Relaxed crystal structures

Y7Zr8TaN16 (P-1), relaxed in r2SCAN:
{"group": "P-1", "cell": {"a": 7.427, "b": 7.429, "c": 8.752, "alpha": 65.07, "beta": 75.33, "gamma": 72.18}, "sites": [["Y", "1a", 0, 0, 0], ["Y", "2i", 0.1284, 0.8708, 0.377], ["Y", "2i", 0.2519, 0.7491, 0.7481], ["Y", "2i", 0.3763, 0.6241, 0.128], ["Zr", "2i", 0.066, 0.438, 0.6854], ["Zr", "2i", 0.1885, 0.313, 0.0619], ["Zr", "2i", 0.3147, 0.1902, 0.4382], ["Zr", "2i", 0.4391, 0.0669, 0.8093], ["Ta", "1h", 0.5, 0.5, 0.5], ["N", "2i", 0.0415, 0.2286, 0.3363], ["N", "2i", 0.0853, 0.6456, 0.037], ["N", "2i", 0.1651, 0.1045, 0.7127], ["N", "2i", 0.2208, 0.5184, 0.4144], ["N", "2i", 0.29, 0.9789, 0.0882], ["N", "2i", 0.3395, 0.4015, 0.7747], ["N", "2i", 0.4174, 0.8411, 0.4648], ["N", "2i", 0.4609, 0.2703, 0.1616]]}

Y7ScZr8N16 (P-1), relaxed in r2SCAN:
{"group": "P-1", "cell": {"a": 7.446, "b": 7.447, "c": 8.766, "alpha": 65.14, "beta": 75.41, "gamma": 72.13}, "sites": [["Y", "1a", 0, 0, 0], ["Y", "2i", 0.1267, 0.8727, 0.3762], ["Y", "2i", 0.2514, 0.7492, 0.7486], ["Y", "2i", 0.3757, 0.6245, 0.1269], ["Zr", "2i", 0.0657, 0.4372, 0.6867], ["Zr", "2i", 0.1873, 0.3125, 0.0636], ["Zr", "2i", 0.313, 0.1902, 0.4381], ["Zr", "2i", 0.438, 0.0649, 0.8103], ["Sc", "1h", 0.5, 0.5, 0.5], ["N", "2i", 0.0405, 0.2293, 0.3376], ["N", "2i", 0.0849, 0.6457, 0.0369], ["N", "2i", 0.1651, 0.1043, 0.7129], ["N", "2i", 0.218, 0.5195, 0.4144], ["N", "2i", 0.29, 0.9795, 0.0882], ["N", "2i", 0.3389, 0.3991, 0.7786], ["N", "2i", 0.4176, 0.8445, 0.4643], ["N", "2i", 0.4599, 0.2708, 0.162]]}

Y7RhZr8N16 (P-1), relaxed in r2SCAN:
{"group": "P-1", "cell": {"a": 7.465, "b": 7.469, "c": 8.756, "alpha": 65.27, "beta": 75.48, "gamma": 71.79}, "sites": [["Y", "1a", 0, 0, 0], ["Y", "2i", 0.1304, 0.8687, 0.3779], ["Y", "2i", 0.2547, 0.7474, 0.7465], ["Y", "2i", 0.3768, 0.6237, 0.1301], ["Rh", "1h", 0.5, 0.5, 0.5], ["Zr", "2i", 0.0705, 0.4356, 0.6876], ["Zr", "2i", 0.1856, 0.3124, 0.0677], ["Zr", "2i", 0.3129, 0.194, 0.4406], ["Zr", "2i", 0.4389, 0.0638, 0.8109], ["N", "2i", 0.0383, 0.2287, 0.3386], ["N", "2i", 0.0866, 0.6454, 0.0367], ["N", "2i", 0.1648, 0.104, 0.7119], ["N", "2i", 0.2014, 0.5195, 0.4107], ["N", "2i", 0.2912, 0.9769, 0.0899], ["N", "2i", 0.3288, 0.3905, 0.7949], ["N", "2i", 0.4151, 0.8654, 0.4607], ["N", "2i", 0.4605, 0.2721, 0.1619]]}

Y7Zr8OsN16 (P-1), relaxed in r2SCAN:
{"group": "P-1", "cell": {"a": 7.434, "b": 7.43, "c": 8.731, "alpha": 65.26, "beta": 75.45, "gamma": 71.92}, "sites": [["Y", "1a", 0, 0, 0], ["Y", "2i", 0.1306, 0.8676, 0.378], ["Y", "2i", 0.2531, 0.7475, 0.747], ["Y", "2i", 0.3784, 0.6234, 0.1297], ["Os", "1h", 0.5, 0.5, 0.5], ["Zr", "2i", 0.0696, 0.4339, 0.6904], ["Zr", "2i", 0.1862, 0.3122, 0.0682], ["Zr", "2i", 0.3109, 0.1955, 0.4388], ["Zr", "2i", 0.4371, 0.0634, 0.8113], ["N", "2i", 0.0409, 0.2286, 0.3385], ["N", "2i", 0.0863, 0.6452, 0.0377], ["N", "2i", 0.1643, 0.1038, 0.7115], ["N", "2i", 0.2183, 0.5149, 0.4167], ["N", "2i", 0.2913, 0.9783, 0.0891], ["N", "2i", 0.3367, 0.3976, 0.7773], ["N", "2i", 0.4202, 0.8468, 0.4631], ["N", "2i", 0.4599, 0.2706, 0.1631]]}

Y7ZnZr8N16 (P-1), relaxed in r2SCAN:
{"group": "P-1", "cell": {"a": 7.45, "b": 7.451, "c": 8.752, "alpha": 75.43, "beta": 65.22, "gamma": 71.94}, "sites": [["Y", "1a", 0, 0, 0], ["Y", "2i", 0.1297, 0.8712, 0.6229], ["Y", "2i", 0.2521, 0.747, 0.2524], ["Y", "2i", 0.3759, 0.6231, 0.8716], ["Zn", "1h", 0.5, 0.5, 0.5], ["Zr", "2i", 0.0641, 0.4375, 0.8107], ["Zr", "2i", 0.1927, 0.3116, 0.439], ["Zr", "2i", 0.3124, 0.1865, 0.0663], ["Zr", "2i", 0.4354, 0.0682, 0.6884], ["N", "2i", 0.0211, 0.7096, 0.911], ["N", "2i", 0.104, 0.1647, 0.7123], ["N", "2i", 0.1491, 0.582, 0.537], ["N", "2i", 0.2292, 0.0397, 0.3387], ["N", "2i", 0.2714, 0.4594, 0.1625], ["N", "2i", 0.3546, 0.9145, 0.9628], ["N", "2i", 0.3964, 0.3365, 0.7824], ["N", "2i", 0.4818, 0.7866, 0.5855]]}

Y7Zr8IrN16 (P-1), relaxed in r2SCAN:
{"group": "P-1", "cell": {"a": 7.47, "b": 7.463, "c": 8.754, "alpha": 75.5, "beta": 65.31, "gamma": 71.8}, "sites": [["Y", "1a", 0, 0, 0], ["Y", "2i", 0.1317, 0.8691, 0.6219], ["Y", "2i", 0.2528, 0.7449, 0.2537], ["Y", "2i", 0.3765, 0.623, 0.8695], ["Ir", "1h", 0.5, 0.5, 0.5], ["Zr", "2i", 0.063, 0.439, 0.8117], ["Zr", "2i", 0.1948, 0.313, 0.4411], ["Zr", "2i", 0.3125, 0.1852, 0.0684], ["Zr", "2i", 0.4352, 0.0711, 0.6881], ["N", "2i", 0.0235, 0.7086, 0.9099], ["N", "2i", 0.1038, 0.1648, 0.7117], ["N", "2i", 0.1327, 0.5853, 0.5397], ["N", "2i", 0.2286, 0.0383, 0.3385], ["N", "2i", 0.272, 0.4607, 0.1619], ["N", "2i", 0.3546, 0.913, 0.9633], ["N", "2i", 0.3897, 0.3277, 0.7957], ["N", "2i", 0.4806, 0.7995, 0.5892]]}

Y7Zr8VN16 (P-1), relaxed in r2SCAN:
{"group": "P-1", "cell": {"a": 7.436, "b": 7.437, "c": 8.746, "alpha": 65.17, "beta": 75.4, "gamma": 72.05}, "sites": [["Y", "1a", 0, 0, 0], ["Y", "2i", 0.1289, 0.8699, 0.3774], ["Y", "2i", 0.253, 0.7483, 0.7474], ["Y", "2i", 0.3768, 0.624, 0.1286], ["Zr", "2i", 0.0689, 0.4361, 0.6871], ["Zr", "2i", 0.1869, 0.3125, 0.0653], ["Zr", "2i", 0.3128, 0.1932, 0.4388], ["Zr", "2i", 0.4384, 0.0655, 0.8096], ["V", "1h", 0.5, 0.5, 0.5], ["N", "2i", 0.0407, 0.229, 0.3378], ["N", "2i", 0.0852, 0.6454, 0.0373], ["N", "2i", 0.1649, 0.1041, 0.7123], ["N", "2i", 0.2172, 0.5182, 0.415], ["N", "2i", 0.2904, 0.9793, 0.0886], ["N", "2i", 0.3376, 0.3982, 0.7789], ["N", "2i", 0.4185, 0.8465, 0.4637], ["N", "2i", 0.46, 0.2707, 0.1623]]}

Y7RhZr8N16 (P-1), relaxed in PBEsol:
{"group": "P-1", "cell": {"a": 7.405, "b": 7.407, "c": 8.685, "alpha": 65.28, "beta": 75.47, "gamma": 71.8}, "sites": [["Y", "1a", 0, 0, 0], ["Y", "2i", 0.1304, 0.8689, 0.3778], ["Y", "2i", 0.2547, 0.7474, 0.7463], ["Y", "2i", 0.3767, 0.6237, 0.1302], ["Rh", "1h", 0.5, 0.5, 0.5], ["Zr", "2i", 0.0705, 0.4359, 0.6873], ["Zr", "2i", 0.1856, 0.3123, 0.0674], ["Zr", "2i", 0.313, 0.1944, 0.4402], ["Zr", "2i", 0.4386, 0.064, 0.8108], ["N", "2i", 0.0387, 0.2287, 0.3384], ["N", "2i", 0.0868, 0.6456, 0.0367], ["N", "2i", 0.1649, 0.1038, 0.712], ["N", "2i", 0.2027, 0.5196, 0.4108], ["N", "2i", 0.2912, 0.9772, 0.0896], ["N", "2i", 0.3295, 0.3912, 0.7935], ["N", "2i", 0.4151, 0.8641, 0.461], ["N", "2i", 0.4605, 0.2719, 0.1621]]}

Y7HgZr8N16 (P-1), relaxed in PBEsol:
{"group": "P-1", "cell": {"a": 7.44, "b": 7.44, "c": 8.722, "alpha": 75.5, "beta": 65.32, "gamma": 71.73}, "sites": [["Y", "1a", 0, 0, 0], ["Y", "2i", 0.1284, 0.8722, 0.6238], ["Y", "2i", 0.2519, 0.7476, 0.2515], ["Y", "2i", 0.3754, 0.6233, 0.873], ["Hg", "1h", 0.5, 0.5, 0.5], ["Zr", "2i", 0.0601, 0.4369, 0.8138], ["Zr", "2i", 0.1914, 0.3101, 0.4389], ["Zr", "2i", 0.3121, 0.1856, 0.0672], ["Zr", "2i", 0.4342, 0.0663, 0.6907], ["N", "2i", 0.023, 0.709, 0.91], ["N", "2i", 0.1034, 0.1646, 0.7126], ["N", "2i", 0.1321, 0.5852, 0.5402], ["N", "2i", 0.2286, 0.038, 0.3396], ["N", "2i", 0.2725, 0.4596, 0.1623], ["N", "2i", 0.3542, 0.9133, 0.9632], ["N", "2i", 0.3892, 0.3285, 0.7972], ["N", "2i", 0.4808, 0.8007, 0.5896]]}

Y7MgZr8N16 (P-1), relaxed in r2SCAN:
{"group": "P-1", "cell": {"a": 7.447, "b": 7.449, "c": 8.758, "alpha": 75.41, "beta": 65.18, "gamma": 72.02}, "sites": [["Y", "1a", 0, 0, 0], ["Y", "2i", 0.1286, 0.8722, 0.6234], ["Y", "2i", 0.2515, 0.7478, 0.2519], ["Y", "2i", 0.3757, 0.6236, 0.8724], ["Mg", "1h", 0.5, 0.5, 0.5], ["Zr", "2i", 0.0649, 0.4376, 0.8102], ["Zr", "2i", 0.192, 0.3123, 0.4386], ["Zr", "2i", 0.3125, 0.1869, 0.0651], ["Zr", "2i", 0.4363, 0.0675, 0.6875], ["N", "2i", 0.0206, 0.7098, 0.9115], ["N", "2i", 0.1043, 0.1649, 0.7123], ["N", "2i", 0.1523, 0.582, 0.5363], ["N", "2i", 0.2293, 0.0401, 0.3386], ["N", "2i", 0.2709, 0.4595, 0.1625], ["N", "2i", 0.3545, 0.915, 0.9628], ["N", "2i", 0.3978, 0.338, 0.7802], ["N", "2i", 0.4812, 0.7843, 0.5853]]}

Y7Zr8NbN16 (P-1), relaxed in r2SCAN:
{"group": "P-1", "cell": {"a": 7.434, "b": 7.439, "c": 8.756, "alpha": 65.11, "beta": 75.36, "gamma": 72.13}, "sites": [["Y", "1a", 0, 0, 0], ["Y", "2i", 0.1298, 0.8694, 0.3779], ["Y", "2i", 0.2534, 0.7485, 0.7472], ["Y", "2i", 0.3763, 0.6238, 0.1293], ["Zr", "2i", 0.0682, 0.438, 0.6848], ["Zr", "2i", 0.1881, 0.313, 0.0627], ["Zr", "2i", 0.3153, 0.192, 0.4391], ["Zr", "2i", 0.44, 0.0677, 0.8085], ["Nb", "1h", 0.5, 0.5, 0.5], ["N", "2i", 0.0411, 0.2287, 0.3362], ["N", "2i", 0.0853, 0.6456, 0.0367], ["N", "2i", 0.1651, 0.1045, 0.7128], ["N", "2i", 0.2123, 0.5192, 0.4123], ["N", "2i", 0.29, 0.9788, 0.0884], ["N", "2i", 0.3351, 0.398, 0.7826], ["N", "2i", 0.4157, 0.8513, 0.4636], ["N", "2i", 0.4608, 0.2704, 0.1612]]}

Y7Zr8RuN16 (P-1), relaxed in r2SCAN:
{"group": "P-1", "cell": {"a": 7.435, "b": 7.438, "c": 8.737, "alpha": 75.44, "beta": 65.25, "gamma": 71.92}, "sites": [["Y", "1a", 0, 0, 0], ["Y", "2i", 0.132, 0.8696, 0.6221], ["Y", "2i", 0.2523, 0.7468, 0.2529], ["Y", "2i", 0.3763, 0.6221, 0.8705], ["Zr", "2i", 0.0635, 0.4372, 0.811], ["Zr", "2i", 0.1955, 0.3111, 0.4389], ["Zr", "2i", 0.3121, 0.1862, 0.0683], ["Zr", "2i", 0.4339, 0.0702, 0.6901], ["Ru", "1h", 0.5, 0.5, 0.5], ["N", "2i", 0.0215, 0.709, 0.9108], ["N", "2i", 0.104, 0.1644, 0.7117], ["N", "2i", 0.1518, 0.5803, 0.5371], ["N", "2i", 0.2289, 0.0404, 0.3386], ["N", "2i", 0.2711, 0.4594, 0.1631], ["N", "2i", 0.3549, 0.9139, 0.9624], ["N", "2i", 0.3971, 0.3362, 0.7789], ["N", "2i", 0.4848, 0.7833, 0.5839]]}

Y7CdZr8N16 (P-1), relaxed in r2SCAN:
{"group": "P-1", "cell": {"a": 7.479, "b": 7.479, "c": 8.782, "alpha": 75.47, "beta": 65.24, "gamma": 71.89}, "sites": [["Y", "1a", 0, 0, 0], ["Y", "2i", 0.128, 0.8728, 0.6239], ["Y", "2i", 0.2513, 0.7483, 0.2512], ["Y", "2i", 0.3755, 0.6234, 0.8733], ["Cd", "1h", 0.5, 0.5, 0.5], ["Zr", "2i", 0.0619, 0.4371, 0.8127], ["Zr", "2i", 0.1909, 0.3109, 0.4385], ["Zr", "2i", 0.3123, 0.1863, 0.066], ["Zr", "2i", 0.4353, 0.0659, 0.6896], ["N", "2i", 0.022, 0.7093, 0.9108], ["N", "2i", 0.1041, 0.1648, 0.7123], ["N", "2i", 0.1395, 0.5847, 0.5381], ["N", "2i", 0.2288, 0.0391, 0.3394], ["N", "2i", 0.2717, 0.4596, 0.1625], ["N", "2i", 0.3545, 0.9143, 0.9627], ["N", "2i", 0.3932, 0.3324, 0.7907], ["N", "2i", 0.4804, 0.7947, 0.5884]]}

Y7Zr8TiN16 (P-1), relaxed in r2SCAN:
{"group": "P-1", "cell": {"a": 7.431, "b": 7.431, "c": 8.75, "alpha": 75.36, "beta": 65.12, "gamma": 72.13}, "sites": [["Y", "1a", 0, 0, 0], ["Y", "2i", 0.1296, 0.8711, 0.6225], ["Y", "2i", 0.2514, 0.747, 0.2526], ["Y", "2i", 0.376, 0.6238, 0.8711], ["Zr", "2i", 0.067, 0.4392, 0.8087], ["Zr", "2i", 0.1915, 0.3144, 0.4389], ["Zr", "2i", 0.3127, 0.1878, 0.0635], ["Zr", "2i", 0.4376, 0.0681, 0.6853], ["Ti", "1h", 0.5, 0.5, 0.5], ["N", "2i", 0.0208, 0.7102, 0.9116], ["N", "2i", 0.1046, 0.165, 0.7127], ["N", "2i", 0.1561, 0.5823, 0.5356], ["N", "2i", 0.2292, 0.0408, 0.3367], ["N", "2i", 0.2709, 0.4603, 0.1616], ["N", "2i", 0.3544, 0.915, 0.9632], ["N", "2i", 0.3997, 0.3386, 0.7775], ["N", "2i", 0.4811, 0.7822, 0.5857]]}

Y7Zr8TiN16 (P-1), no spin, relaxed in r2SCAN:
{"group": "P-1", "cell": {"a": 7.429, "b": 7.427, "c": 8.748, "alpha": 75.36, "beta": 65.12, "gamma": 72.16}, "sites": [["Y", "1a", 0, 0, 0], ["Y", "2i", 0.1296, 0.8712, 0.6226], ["Y", "2i", 0.2516, 0.7471, 0.2525], ["Y", "2i", 0.3759, 0.6238, 0.8714], ["Zr", "2i", 0.0675, 0.4391, 0.8085], ["Zr", "2i", 0.1916, 0.3146, 0.4387], ["Zr", "2i", 0.3127, 0.1879, 0.0632], ["Zr", "2i", 0.4377, 0.0677, 0.6853], ["Ti", "1h", 0.5, 0.5, 0.5], ["N", "2i", 0.0208, 0.7102, 0.9117], ["N", "2i", 0.1045, 0.1652, 0.7126], ["N", "2i", 0.1572, 0.5824, 0.5356], ["N", "2i", 0.2291, 0.0408, 0.3366], ["N", "2i", 0.2708, 0.4604, 0.1617], ["N", "2i", 0.3544, 0.9151, 0.9631], ["N", "2i", 0.4003, 0.3393, 0.7764], ["N", "2i", 0.4812, 0.7804, 0.5853]]}
